Relaxed structures from a DFT study of the reaction Ti-O + H2O → Ti-OH + H-O of one molecule with one Ti-O bond in amorphous TiO2

They can include metastable forms, forms that only their symmetry keeps from distorting, and reference structures, such as a clean host or a free molecule. Many lattices were held, and may come from another functional. Learned potentials proposed many of the starting structures, and made any amorphous part.

A cell of the film with the gas or its products, at a minimum along the reaction's path (2 H, 73 O and 36 Ti atoms), relaxed in r2SCAN+rVV10:
111
Lattice="10.6624 0.0997 0.0212 0.0999 10.5433 0.1123 0.0217 0.1179 11.0755" pbc="T T T"
Ti 6.992 3.568 0.177
O 8.011 9.922 0.158
O 7.499 5.623 0.344
O 0.264 9.072 0.375
O 3.227 8.968 0.469
Ti 9.128 6.417 0.596
Ti 5.092 8.754 0.914
O 9.713 1.148 1.046
O 10.279 5.064 1.023
Ti 9.788 2.953 1.123
O 2.108 0.534 1.164
H 1.556 1.349 1.186
Ti 9.386 9.932 1.332
O 5.595 3.842 1.528
Ti 1.664 8.628 1.567
Ti 1.428 4.983 1.671
O 9.087 7.875 1.733
Ti 4.709 5.528 1.849
O 1.508 6.857 1.788
H 2.757 0.655 1.901
O 0.884 2.986 1.924
O 8.081 3.441 1.888
O 5.918 9.819 2.115
O 4.528 7.435 2.313
O 3.266 4.929 2.721
O 0.291 9.175 2.894
Ti 6.598 3.401 3.147
O 2.686 9.266 3.061
O 8.641 9.997 3.083
O 4.095 0.97 3.19
O 6.889 1.602 3.419
O 6.087 5.46 3.352
O 0.739 4.755 3.521
O 9.049 6.092 3.521
Ti 5.687 0.13 3.584
O 9.669 2.131 3.586
Ti 9.369 8.104 3.584
O 1.61 1.2 3.776
Ti 0.62 2.828 3.866
Ti 3.749 8.037 3.954
O 4.81 3.221 4.287
Ti 8.648 0.773 4.385
O 7.692 7.886 4.373
Ti 1.243 9.964 4.431
O 5.147 8.967 4.484
O 7.575 3.928 4.649
Ti 7.434 5.942 4.59
Ti 3.38 1.628 4.731
Ti 3.771 4.551 4.868
Ti 10.361 5.62 4.891
O 3.807 6.505 5.012
O 10.562 7.508 4.952
O 2.408 3.284 5.128
O 7.137 10.31 5.165
O 10.221 10.337 5.17
O 2.187 8.546 5.298
O 10.458 3.659 5.527
O 4.752 0.822 5.664
Ti 6.745 8.642 5.86
O 2.171 0.512 5.953
O 8.788 5.545 5.997
O 6.317 6.693 5.987
O 1.241 5.57 6.088
O 8.455 1.611 6.18
Ti 8.457 3.592 6.339
O 4.508 4.729 6.598
Ti 1.332 7.452 6.596
Ti 4.626 6.884 6.906
O 5.171 8.717 6.999
O 8.239 8.877 6.96
Ti 0.95 4.009 7.222
Ti 4.998 0.292 7.413
O 7.069 3.825 7.354
Ti 8.653 0.212 7.642
O 2.837 6.927 7.552
Ti 1.565 0.371 7.662
O 10.504 7.188 7.726
O 1.23 9.116 7.697
O 10.379 1.054 7.877
O 9.82 3.749 7.906
O 5.107 2.074 8.025
O 1.782 2.502 7.979
Ti 5.33 3.808 8.101
Ti 8.926 7.719 8.346
O 6.751 10.475 8.314
O 3.551 10.599 8.455
O 1.44 4.93 8.674
O 4.85 6.497 8.719
O 7.445 6.741 8.729
O 9.504 9.436 8.94
O 8.3 1.358 9.1
O 3.719 4.263 9.077
Ti 9.834 2.473 9.215
Ti 3.075 6.022 9.538
Ti 0.619 8.656 9.582
Ti 2.224 3.3 9.776
O 6.191 4.41 9.751
O 1.539 10.399 9.755
O 1.873 7.415 9.93
Ti 6.266 6.39 10.039
Ti 6.809 0.463 10.123
O 9.72 7.314 10.163
Ti 3.161 0.185 10.312
O 3.274 1.98 10.39
O 0.502 2.653 10.404
O 8.803 3.394 10.572
O 5.151 10.327 10.594
O 6.533 1.973 11.017
O 6.275 7.963 11.005
O 2.217 4.753 11.098
O 4.421 6.094 11.129

A cell of the film after the reaction (2 H, 73 O and 36 Ti atoms), relaxed in r2SCAN+rVV10:
111
Lattice="10.6624 0.0997 0.0212 0.0999 10.5433 0.1123 0.0217 0.1179 11.0755" pbc="T T T"
O 2.203 4.628 0.063
O 4.428 5.972 0.139
Ti 7.001 3.601 0.188
O 7.964 9.953 0.157
O 0.192 8.99 0.29
O 7.46 5.643 0.354
O 3.276 8.822 0.417
Ti 9.095 6.429 0.594
O 1.982 0.235 0.91
H 1.376 0.995 0.939
Ti 5.12 8.743 0.887
O 9.722 1.138 1.022
O 10.29 5.128 1.035
Ti 9.817 2.944 1.129
Ti 9.354 9.924 1.288
Ti 1.619 8.771 1.433
O 5.607 3.842 1.559
Ti 1.405 5.104 1.726
O 9.067 7.893 1.733
O 1.581 6.927 1.771
O 0.846 3.044 1.937
O 8.099 3.469 1.897
Ti 4.748 5.523 1.951
O 5.936 9.806 2.119
O 4.575 7.45 2.331
O 3.288 4.933 2.772
H 3.291 10.313 2.757
O 0.363 9.188 2.873
O 2.815 9.466 2.983
Ti 6.645 3.42 3.147
O 8.674 10.007 3.068
O 4.159 0.97 3.239
O 6.931 1.618 3.415
O 6.111 5.455 3.375
O 0.783 4.817 3.535
O 9.055 6.107 3.531
Ti 5.754 0.127 3.573
O 9.687 2.139 3.561
Ti 9.358 8.131 3.576
O 1.657 1.265 3.735
Ti 0.638 2.858 3.835
Ti 3.779 8.025 3.955
O 4.821 3.231 4.342
Ti 8.653 0.813 4.385
O 7.687 7.907 4.352
Ti 1.232 10.061 4.411
O 5.13 8.992 4.507
Ti 7.442 5.973 4.631
O 7.601 3.95 4.66
Ti 3.405 1.654 4.765
Ti 3.779 4.559 4.902
Ti 10.339 5.62 4.9
O 3.874 6.505 4.948
O 10.514 7.537 4.975
O 2.147 8.545 5.088
O 2.408 3.31 5.182
O 7.155 10.321 5.151
O 10.234 10.371 5.153
O 10.438 3.689 5.49
O 4.753 0.863 5.739
O 2.172 0.515 5.91
Ti 6.735 8.653 5.869
O 8.778 5.582 6.031
O 6.312 6.73 5.973
O 1.19 5.613 6.107
O 8.463 1.627 6.167
Ti 8.451 3.595 6.352
Ti 1.265 7.527 6.478
O 4.479 4.774 6.657
O 8.246 8.881 6.94
Ti 4.601 6.891 6.971
O 5.223 8.76 7.038
Ti 0.967 4.028 7.217
O 7.046 3.812 7.348
O 2.86 7.162 7.264
Ti 4.982 0.262 7.449
O 1.122 9.163 7.522
Ti 1.55 0.387 7.647
Ti 8.64 0.217 7.677
O 10.544 7.248 7.819
O 10.357 1.07 7.902
O 9.821 3.759 7.89
O 1.785 2.476 7.983
O 5.119 2.061 8.119
Ti 5.317 3.79 8.132
Ti 8.892 7.711 8.322
O 6.767 10.481 8.342
O 3.516 10.607 8.44
O 1.45 4.9 8.657
O 7.394 6.728 8.667
O 4.742 6.538 8.792
O 9.453 9.428 8.946
O 8.283 1.396 9.115
Ti 9.81 2.503 9.218
O 3.72 4.247 9.156
Ti 0.608 8.563 9.428
O 1.512 10.261 9.633
O 6.191 4.429 9.749
Ti 2.213 3.243 9.762
O 1.904 7.373 9.822
Ti 3.099 5.926 9.852
Ti 6.25 6.4 10.001
Ti 6.763 0.507 10.123
O 9.648 7.278 10.136
O 3.215 1.929 10.41
O 0.485 2.661 10.418
Ti 3.197 10.667 10.472
O 8.803 3.435 10.582
O 5.123 10.351 10.617
O 6.293 7.983 10.948
O 6.522 2.013 11.033

A cell of the film with the gas or its products, at a minimum along the reaction's path (2 H, 73 O and 36 Ti atoms), relaxed in r2SCAN+rVV10:
111
Lattice="10.6624 0.0997 0.0212 0.0999 10.5433 0.1123 0.0217 0.1179 11.0755" pbc="T T T"
O 4.414 5.962 0.091
O 8.003 9.938 0.128
Ti 6.998 3.582 0.175
O 7.491 5.625 0.325
O 0.243 9.01 0.314
O 3.252 8.94 0.409
Ti 9.119 6.415 0.578
H 1.017 0.879 0.756
Ti 5.11 8.758 0.885
O 1.826 0.39 1.024
O 9.773 1.124 1.006
O 10.29 5.079 1.015
Ti 9.793 2.943 1.152
Ti 9.382 9.901 1.283
O 5.613 3.846 1.535
Ti 1.67 8.653 1.51
Ti 1.415 5.006 1.694
O 9.069 7.875 1.714
H 2.188 0.856 1.809
O 1.541 6.864 1.758
O 0.87 3.031 1.932
O 8.094 3.452 1.885
Ti 4.744 5.532 1.912
O 5.952 9.826 2.067
O 4.553 7.45 2.288
O 3.291 4.924 2.734
O 0.307 9.158 2.858
O 2.72 9.305 2.978
O 8.659 10.006 3.043
O 4.174 1.002 3.195
Ti 6.615 3.405 3.153
O 6.926 1.617 3.402
O 6.11 5.47 3.351
Ti 5.732 0.128 3.54
O 9.7 2.142 3.536
O 0.779 4.79 3.531
O 9.074 6.105 3.519
Ti 9.379 8.108 3.562
O 1.677 1.23 3.674
Ti 0.65 2.849 3.852
Ti 3.753 8.069 3.926
O 4.84 3.244 4.315
O 7.703 7.9 4.341
Ti 8.679 0.78 4.355
Ti 1.28 10.004 4.353
O 5.158 8.993 4.465
O 7.608 3.947 4.638
Ti 7.446 5.967 4.605
Ti 3.424 1.651 4.71
Ti 3.777 4.573 4.872
Ti 10.358 5.618 4.898
O 3.837 6.51 4.936
O 10.56 7.524 4.96
O 2.417 3.298 5.107
O 7.165 10.32 5.132
O 10.257 10.367 5.113
O 2.194 8.59 5.202
O 10.456 3.669 5.502
O 4.759 0.841 5.694
Ti 6.743 8.656 5.835
O 2.152 0.554 5.898
O 8.793 5.569 6.01
O 6.319 6.719 5.954
O 1.208 5.594 6.111
O 8.475 1.621 6.154
Ti 8.464 3.587 6.33
Ti 1.296 7.516 6.514
O 4.487 4.765 6.622
Ti 4.606 6.886 6.927
O 8.262 8.881 6.92
O 5.213 8.749 7
Ti 0.959 4.04 7.242
O 7.058 3.814 7.325
O 2.857 7.084 7.339
Ti 5.009 0.269 7.407
Ti 8.653 0.221 7.631
Ti 1.549 0.397 7.612
O 1.181 9.155 7.598
O 10.552 7.24 7.799
O 10.376 1.075 7.874
O 9.82 3.764 7.899
O 1.802 2.497 7.978
O 5.12 2.061 8.065
Ti 5.33 3.793 8.101
Ti 8.915 7.731 8.312
O 6.788 10.487 8.289
O 3.532 10.596 8.408
O 1.458 4.915 8.685
O 7.421 6.751 8.68
O 4.784 6.514 8.753
O 9.483 9.44 8.926
O 8.299 1.386 9.088
O 3.732 4.231 9.118
Ti 9.826 2.492 9.215
Ti 0.619 8.592 9.488
O 6.205 4.417 9.731
O 1.53 10.335 9.689
Ti 2.238 3.24 9.767
Ti 3.109 5.941 9.761
O 1.92 7.391 9.854
Ti 6.266 6.395 9.997
Ti 6.803 0.491 10.095
O 9.688 7.295 10.139
O 3.249 1.913 10.432
O 0.513 2.64 10.399
Ti 3.257 10.669 10.36
O 5.161 10.316 10.528
O 8.814 3.398 10.588
O 6.528 1.989 11.01
O 6.281 7.957 10.976
O 2.245 4.726 11.116

A cell of the film with the gas or its products, at a minimum along the reaction's path (2 H, 73 O and 36 Ti atoms), relaxed in r2SCAN+rVV10:
111
Lattice="10.6624 0.0997 0.0212 0.0999 10.5433 0.1123 0.0217 0.1179 11.0755" pbc="T T T"
O 2.235 4.626 0.061
O 4.451 5.981 0.121
O 8.026 9.92 0.127
Ti 7.024 3.592 0.203
O 3.293 8.806 0.33
O 0.221 8.967 0.302
O 7.476 5.654 0.351
Ti 9.117 6.427 0.588
O 1.953 0.237 0.904
Ti 5.11 8.672 0.863
O 9.712 1.126 1
O 10.313 5.131 1.028
Ti 9.848 2.914 1.147
Ti 9.393 9.898 1.303
Ti 1.723 8.756 1.484
H 2.06 0.951 1.554
O 5.632 3.841 1.556
Ti 1.424 5.097 1.725
O 9.067 7.871 1.736
O 1.6 6.908 1.757
O 0.878 3.046 1.94
O 8.131 3.481 1.898
Ti 4.768 5.515 1.949
O 5.985 9.758 2.016
O 4.602 7.435 2.32
O 3.31 4.921 2.764
O 0.313 9.199 2.838
O 2.745 9.292 2.988
O 8.64 9.999 3.057
Ti 6.669 3.405 3.15
O 4.254 0.947 3.27
O 6.968 1.618 3.373
O 6.104 5.451 3.395
O 9.735 2.13 3.546
O 0.796 4.82 3.538
O 9.07 6.118 3.545
Ti 9.376 8.128 3.586
Ti 5.925 10.626 3.575
O 1.719 1.244 3.682
Ti 0.682 2.856 3.844
Ti 3.765 8.067 3.941
O 4.853 3.213 4.34
Ti 1.285 10.027 4.324
Ti 8.698 0.792 4.375
O 7.701 7.914 4.363
O 5.162 9.017 4.473
O 7.632 3.952 4.649
Ti 7.455 5.985 4.634
Ti 3.471 1.655 4.737
Ti 3.808 4.564 4.886
Ti 10.364 5.627 4.911
O 3.836 6.513 4.954
O 10.564 7.543 4.969
O 2.435 3.313 5.128
O 7.148 10.345 5.126
O 10.262 10.355 5.111
O 2.195 8.625 5.215
O 10.464 3.687 5.494
Ti 6.691 8.687 5.837
O 2.099 0.576 5.917
O 4.683 0.892 5.877
O 8.786 5.587 6.03
O 6.309 6.747 5.968
O 1.184 5.627 6.144
O 8.477 1.623 6.152
Ti 8.463 3.59 6.332
Ti 1.301 7.564 6.53
O 4.501 4.759 6.641
Ti 4.6 6.872 6.944
O 8.228 8.903 6.912
O 5.189 8.762 7.034
Ti 0.971 4.052 7.243
O 7.047 3.783 7.327
O 2.855 7.099 7.334
Ti 4.945 0.246 7.537
Ti 1.517 0.45 7.598
Ti 8.621 0.227 7.662
O 1.208 9.161 7.686
O 10.54 7.28 7.82
O 10.346 1.098 7.885
O 9.816 3.794 7.883
O 1.805 2.497 8
Ti 5.338 3.768 8.143
O 5.133 2.039 8.223
Ti 8.871 7.744 8.272
O 6.771 10.469 8.351
O 3.438 10.602 8.521
O 1.436 4.908 8.701
O 7.437 6.693 8.654
O 4.785 6.511 8.769
O 9.439 9.45 8.92
O 8.273 1.42 9.104
O 3.718 4.251 9.128
Ti 9.781 2.547 9.212
Ti 0.553 8.473 9.494
Ti 2.217 3.26 9.801
O 6.205 4.402 9.753
Ti 3.137 5.929 9.816
O 1.894 7.356 9.844
O 1.407 10.422 9.754
Ti 6.281 6.386 9.984
Ti 6.82 0.499 10.139
O 9.664 7.299 10.121
Ti 3.2 0.187 10.403
H 0.796 0.312 10.353
O 0.491 2.621 10.395
O 3.264 1.984 10.497
O 8.828 3.458 10.589
O 5.147 10.382 10.61
O 6.294 8.004 10.859
O 6.594 1.987 11.091

A cell of the film after the reaction (2 H, 73 O and 36 Ti atoms), relaxed in r2SCAN+rVV10:
111
Lattice="10.6624 0.0997 0.0212 0.0999 10.5433 0.1123 0.0217 0.1179 11.0755" pbc="T T T"
O 4.451 5.981 0.122
O 8.024 9.927 0.128
Ti 7.023 3.591 0.211
O 3.28 8.813 0.34
O 0.225 8.977 0.302
O 7.483 5.656 0.355
Ti 9.124 6.424 0.595
O 2.031 0.244 0.931
Ti 5.103 8.678 0.864
O 9.733 1.123 0.998
O 10.31 5.114 1.032
Ti 9.838 2.918 1.157
Ti 9.391 9.9 1.304
H 1.815 1.082 1.372
Ti 1.719 8.752 1.489
O 5.632 3.845 1.561
Ti 1.428 5.091 1.718
O 9.074 7.874 1.737
O 1.583 6.907 1.752
O 0.89 3.025 1.929
O 8.127 3.477 1.902
Ti 4.765 5.518 1.951
O 5.988 9.753 2.017
O 4.598 7.436 2.322
O 3.305 4.925 2.76
O 0.313 9.213 2.833
O 2.739 9.274 3.005
O 8.636 10.001 3.056
Ti 6.656 3.402 3.162
O 4.259 0.933 3.289
O 6.968 1.618 3.378
O 6.098 5.454 3.403
O 9.736 2.131 3.538
O 0.79 4.808 3.527
O 9.068 6.119 3.539
Ti 9.376 8.134 3.587
Ti 5.935 10.619 3.577
O 1.715 1.243 3.702
Ti 0.685 2.851 3.842
Ti 3.771 8.063 3.95
O 4.855 3.21 4.335
Ti 1.295 10.023 4.327
Ti 8.703 0.793 4.379
O 7.704 7.915 4.367
O 5.17 9.014 4.479
O 7.632 3.953 4.649
Ti 7.457 5.985 4.633
Ti 3.473 1.65 4.744
Ti 3.815 4.563 4.894
Ti 10.365 5.628 4.901
O 3.838 6.509 4.963
O 10.568 7.543 4.96
O 2.439 3.316 5.136
O 7.155 10.344 5.132
O 10.264 10.353 5.11
O 2.202 8.619 5.229
O 10.465 3.683 5.49
Ti 6.695 8.687 5.845
O 2.111 0.561 5.92
O 4.687 0.902 5.895
O 8.792 5.586 6.026
O 6.315 6.747 5.973
O 1.188 5.625 6.132
O 8.482 1.625 6.151
Ti 8.466 3.589 6.333
Ti 1.309 7.556 6.533
O 4.513 4.753 6.643
Ti 4.605 6.87 6.949
O 8.237 8.9 6.915
O 5.189 8.758 7.037
Ti 0.973 4.043 7.223
O 7.052 3.783 7.33
O 2.857 7.081 7.348
Ti 4.947 0.243 7.548
Ti 1.523 0.444 7.599
Ti 8.625 0.223 7.667
O 1.212 9.155 7.69
O 10.543 7.276 7.82
O 10.347 1.094 7.889
O 9.816 3.789 7.877
O 1.809 2.495 7.982
O 5.151 2.032 8.249
Ti 5.345 3.762 8.152
Ti 8.877 7.742 8.276
O 6.777 10.457 8.355
O 3.439 10.604 8.522
O 1.43 4.901 8.685
O 7.443 6.693 8.66
O 4.796 6.515 8.772
O 9.444 9.447 8.926
O 8.27 1.42 9.104
O 3.72 4.258 9.119
Ti 9.776 2.549 9.211
Ti 0.559 8.472 9.495
Ti 2.204 3.272 9.779
O 6.208 4.404 9.758
Ti 3.146 5.934 9.809
O 1.896 7.355 9.847
O 1.409 10.424 9.751
Ti 6.287 6.388 9.99
Ti 6.814 0.501 10.14
O 9.673 7.294 10.127
H 0.769 0.305 10.332
Ti 3.194 0.205 10.414
O 0.493 2.616 10.383
O 3.252 1.999 10.477
O 8.828 3.454 10.595
O 5.144 10.383 10.614
O 6.29 8.005 10.866
O 6.592 1.989 11.095
O 2.251 4.75 11.127

A cell of the film with the gas or its products, at a minimum along the reaction's path (2 H, 73 O and 36 Ti atoms), relaxed in r2SCAN+rVV10:
111
Lattice="10.4854 0.1051 0.0141 0.1136 10.9797 0.2415 0.0164 0.2388 10.7109" pbc="T T T"
Ti 2.884 2.503 0.066
O 7.105 3.599 0.115
Ti 5.506 0.386 0.203
O 5.885 7.735 0.211
O 10.318 3.471 0.268
O 4.657 3.224 0.599
O 2.359 4.372 0.594
O 0.215 6.969 0.576
O 3.735 0.887 0.815
Ti 2.456 10.557 0.788
Ti 3.984 5.137 0.906
Ti 7.356 8.916 0.904
O 3.498 6.835 1.198
O 6.582 1.305 1.301
Ti 9.891 10.87 1.39
Ti 4.577 8.241 1.63
O 5.698 9.863 1.734
O 9.559 1.547 1.765
Ti 6.498 3.281 1.84
O 8.197 10.322 1.935
O 10.539 5.149 2.015
O 2.329 2.603 2.14
O 8.112 7.597 2.058
O 2.969 9.233 2.14
Ti 9.812 3.331 2.225
O 5.471 4.886 2.22
H 2.159 3.541 2.405
Ti 10.078 7.025 2.386
O 10.354 9.017 2.479
O 1.225 10.993 2.48
O 8.13 3.759 2.576
H 3.193 2.424 2.688
O 5.495 7.426 2.958
Ti 6.85 0.272 3.05
O 6.092 2.24 3.358
O 3.058 4.883 3.374
O 1.298 7.159 3.401
Ti 1.397 9.163 3.434
Ti 1.722 1.289 3.73
O 0.367 2.687 3.758
Ti 4.878 5.676 3.831
O 9.032 6.363 3.827
Ti 7.362 7.506 3.854
O 3.431 1.893 4
O 7.026 9.329 4.084
O 8.165 0.671 4.16
O 5.372 0.164 4.427
Ti 2.074 5.871 4.5
O 2.332 10.504 4.585
O 0.414 5.01 4.842
O 6.454 6.058 4.757
O 3.711 6.821 4.765
Ti 5.021 2.123 4.879
O 5.045 4.107 5.102
O 0.535 9.005 5.178
O 8.312 7.756 5.541
O 1.41 1.441 5.603
Ti 9.352 6.064 5.692
Ti 0.448 3.301 5.762
Ti 6.158 9.828 5.759
O 6.68 1.865 5.932
O 5.172 8.43 5.901
Ti 8.451 1.04 6.022
O 9.312 2.578 6.017
Ti 1.542 10.523 6.298
O 2.179 3.656 6.356
Ti 6.087 4.926 6.439
Ti 9.54 8.972 6.373
O 2.25 6.314 6.542
O 10.177 10.915 6.517
O 7.942 5.191 6.582
O 7.859 9.981 6.6
O 4.277 1.877 6.655
Ti 3.761 7.474 6.676
O 10.206 7.241 6.823
O 2.745 9.057 6.874
O 10.24 4.813 7.122
O 5.109 6.155 7.265
Ti 2.521 2.248 7.466
O 2.391 0.231 7.626
Ti 5.946 1.566 7.646
O 5.375 10.612 7.649
O 6.032 3.567 7.774
O 7.708 0.813 7.902
Ti 1.004 6.073 7.918
O 0.73 2.242 8.079
O 9.671 9.254 8.28
Ti 8.672 4.888 8.407
Ti 3.81 9.906 8.356
O 4.27 8.056 8.503
O 6.998 8.331 8.464
Ti 7.915 9.926 8.746
O 8.81 3.212 8.88
O 1.331 7.674 8.886
O 3.291 2.886 9.025
O 6.997 5.595 9.013
Ti 5.852 7.128 9.14
O 1.561 4.966 9.161
O 9.767 5.984 9.385
O 5.648 1.86 9.488
Ti 10.235 2.257 9.622
Ti 5.79 3.94 9.671
Ti 0.143 8.53 9.889
O 4.751 5.576 9.967
O 9.458 0.701 10.094
O 3.726 10.146 10.204
O 6.774 10.44 10.181
O 8.763 9.038 10.454
O 1.507 1.493 10.581
Ti 0.566 5.319 10.744
O 0.95 9.891 10.806

A cell of the film with the gas or its products, at a minimum along the reaction's path (2 H, 73 O and 36 Ti atoms), relaxed in r2SCAN+rVV10:
111
Lattice="10.4854 0.1051 0.0141 0.1136 10.9797 0.2415 0.0164 0.2388 10.7109" pbc="T T T"
Ti 5.457 0.324 0.182
Ti 2.835 2.45 0.216
O 10.342 3.442 0.153
O 5.897 7.696 0.22
O 0.312 6.964 0.582
O 4.637 3.17 0.65
O 2.377 4.333 0.658
Ti 2.468 10.514 0.736
O 3.699 0.849 0.902
Ti 4.003 5.081 0.945
Ti 7.366 8.894 0.91
O 3.528 6.782 1.247
O 6.546 1.25 1.284
Ti 9.924 10.784 1.356
Ti 4.61 8.184 1.649
O 5.713 9.817 1.734
O 9.612 1.46 1.828
Ti 6.497 3.221 1.79
O 8.214 10.297 1.922
O 1.779 2.492 1.996
O 0.073 5.014 1.976
Ti 9.867 3.234 2.056
O 8.152 7.568 2.065
O 2.992 9.176 2.089
O 5.512 4.845 2.233
H 2.093 3.357 2.336
O 8.182 3.706 2.36
Ti 10.117 6.998 2.39
O 1.251 10.917 2.378
O 10.37 8.983 2.451
Ti 6.876 0.257 3.028
O 5.555 7.384 2.969
O 6.186 2.234 3.366
O 3.089 4.875 3.416
O 1.315 7.153 3.413
Ti 1.445 9.182 3.382
Ti 1.848 1.345 3.622
H 0.579 3.847 3.846
Ti 4.923 5.628 3.839
O 9.085 6.299 3.834
O 3.444 2.033 3.888
O 0.305 2.888 3.853
Ti 7.403 7.48 3.855
O 7.055 9.314 4.067
O 8.199 0.633 4.152
O 5.363 0.158 4.376
Ti 2.142 5.911 4.523
O 2.417 10.549 4.474
Ti 5.021 2.106 4.817
O 6.513 6.025 4.769
O 3.78 6.833 4.763
O 0.521 5.008 4.963
O 5.098 4.088 5.11
O 0.599 9.082 5.138
O 1.395 1.442 5.481
O 8.389 7.76 5.513
Ti 9.402 6.069 5.702
Ti 6.195 9.833 5.726
O 6.698 1.81 5.907
O 5.303 8.382 5.911
Ti 8.472 1.023 6.002
O 9.305 2.576 6.048
Ti 0.482 3.269 6.061
Ti 1.59 10.587 6.205
O 2.282 3.626 6.436
Ti 6.137 4.92 6.449
Ti 9.596 8.996 6.356
O 10.218 10.915 6.548
O 4.306 1.863 6.628
O 7.992 5.227 6.636
O 2.331 6.326 6.564
O 7.888 9.965 6.583
Ti 3.83 7.499 6.66
O 10.304 7.271 6.766
O 2.848 9.108 6.779
O 10.28 4.853 7.215
O 5.141 6.132 7.274
O 2.416 0.258 7.597
Ti 5.994 1.539 7.623
Ti 2.663 2.266 7.566
O 5.41 10.594 7.615
O 6.056 3.531 7.767
O 7.726 0.788 7.905
O 0.737 2.305 7.927
Ti 1.071 6.14 7.921
O 9.651 9.21 8.268
Ti 3.835 9.922 8.309
Ti 8.676 4.922 8.471
O 4.281 8.063 8.491
O 6.998 8.299 8.471
Ti 7.906 9.886 8.732
O 8.845 3.21 8.835
O 1.375 7.757 8.83
O 6.993 5.588 9.035
O 3.314 2.955 9.121
O 1.653 5.096 9.212
Ti 5.846 7.098 9.152
O 9.79 6.044 9.417
O 5.573 1.782 9.463
Ti 10.263 2.237 9.534
Ti 5.687 3.873 9.643
Ti 0.14 8.493 9.873
O 4.735 5.543 9.99
O 9.472 0.727 10.097
O 3.788 10.185 10.172
O 6.776 10.405 10.183
O 1.55 1.417 10.415
O 8.782 9.039 10.461
O 7.054 3.74 10.73
Ti 0.611 5.335 10.751
O 0.929 9.865 10.77

A cell of the film after the reaction (2 H, 73 O and 36 Ti atoms), relaxed in r2SCAN+rVV10:
111
Lattice="10.4854 0.1051 0.0141 0.1136 10.9797 0.2415 0.0164 0.2388 10.7109" pbc="T T T"
Ti 5.39 0.287 0.206
Ti 2.759 2.458 0.316
O 5.91 7.76 0.298
O 4.569 3.144 0.747
O 2.434 4.398 0.705
O 0.477 6.985 0.66
Ti 2.446 10.503 0.737
O 9.681 1.538 0.943
Ti 4.091 5.121 0.942
O 3.634 0.858 0.984
Ti 7.377 8.922 0.982
Ti 9.887 10.664 1.107
O 6.491 1.245 1.297
O 3.567 6.792 1.322
Ti 4.615 8.208 1.733
Ti 6.49 3.206 1.752
O 5.728 9.846 1.82
Ti 9.956 3.242 1.879
O 10.513 5.096 1.973
O 8.254 10.378 1.954
O 1.715 2.629 2.081
O 8.145 7.576 2.13
O 2.964 9.189 2.115
O 8.234 3.546 2.209
O 5.566 4.866 2.233
O 1.121 10.912 2.321
Ti 10.117 6.977 2.425
O 10.357 8.928 2.418
H 2.124 3.44 2.474
Ti 6.847 0.293 3.041
O 5.574 7.417 3.047
O 6.141 2.266 3.365
O 3.099 4.838 3.431
Ti 1.38 9.175 3.376
O 10.344 2.231 3.468
O 1.272 7.12 3.503
Ti 1.734 1.295 3.602
H 9.542 1.757 3.809
O 3.379 2.038 3.899
Ti 4.927 5.613 3.866
O 9.105 6.317 3.897
Ti 7.406 7.503 3.93
O 8.226 0.744 4.148
O 7.124 9.364 4.108
O 5.384 0.178 4.402
O 2.36 10.565 4.438
Ti 2.11 5.816 4.551
Ti 4.929 2.141 4.785
O 6.552 5.975 4.781
O 3.773 6.789 4.758
O 0.509 4.818 4.981
O 0.51 9.186 5.113
O 5.07 4.103 5.151
O 1.325 1.487 5.437
O 8.335 7.732 5.627
Ti 9.428 6.048 5.74
Ti 6.206 9.851 5.772
O 6.683 1.884 5.914
O 5.352 8.362 5.862
Ti 8.437 1.08 6.033
O 9.352 2.597 6.002
Ti 1.546 10.647 6.216
Ti 0.5 3.327 6.274
Ti 9.572 9.004 6.393
O 2.323 3.593 6.537
Ti 6.175 4.932 6.469
O 4.265 1.884 6.646
O 2.386 6.306 6.564
O 10.416 7.289 6.636
Ti 3.866 7.521 6.643
O 7.908 10.037 6.603
O 8.039 5.212 6.744
O 2.887 9.136 6.717
O 10.211 10.941 6.665
O 10.337 4.918 7.324
O 5.269 6.189 7.3
O 2.383 0.276 7.603
Ti 5.917 1.593 7.581
O 5.359 10.617 7.566
Ti 2.65 2.27 7.707
O 5.997 3.58 7.838
O 7.671 0.882 7.907
O 0.734 2.351 8.036
Ti 1.144 6.252 7.958
O 9.626 9.082 8.301
Ti 3.825 9.925 8.297
O 4.317 8.098 8.465
Ti 8.763 5.043 8.59
O 7.017 8.541 8.619
O 1.492 7.908 8.777
O 8.831 3.269 8.927
Ti 8.09 10.118 8.875
O 7.258 5.892 9.142
O 3.347 3.034 9.221
O 1.853 5.269 9.214
Ti 5.972 7.235 9.176
O 5.46 1.687 9.45
O 9.978 6.309 9.382
Ti 10.117 2.167 9.624
O 9.413 0.457 9.677
Ti 5.452 3.73 9.664
Ti 0.165 8.37 9.861
O 4.822 5.532 9.995
O 3.822 10.231 10.193
O 6.834 10.465 10.281
O 1.57 1.408 10.398
O 6.902 3.724 10.645
O 8.901 9.138 10.642
O 10.525 3.839 10.708
O 0.945 9.822 10.736
Ti 0.797 5.412 10.76
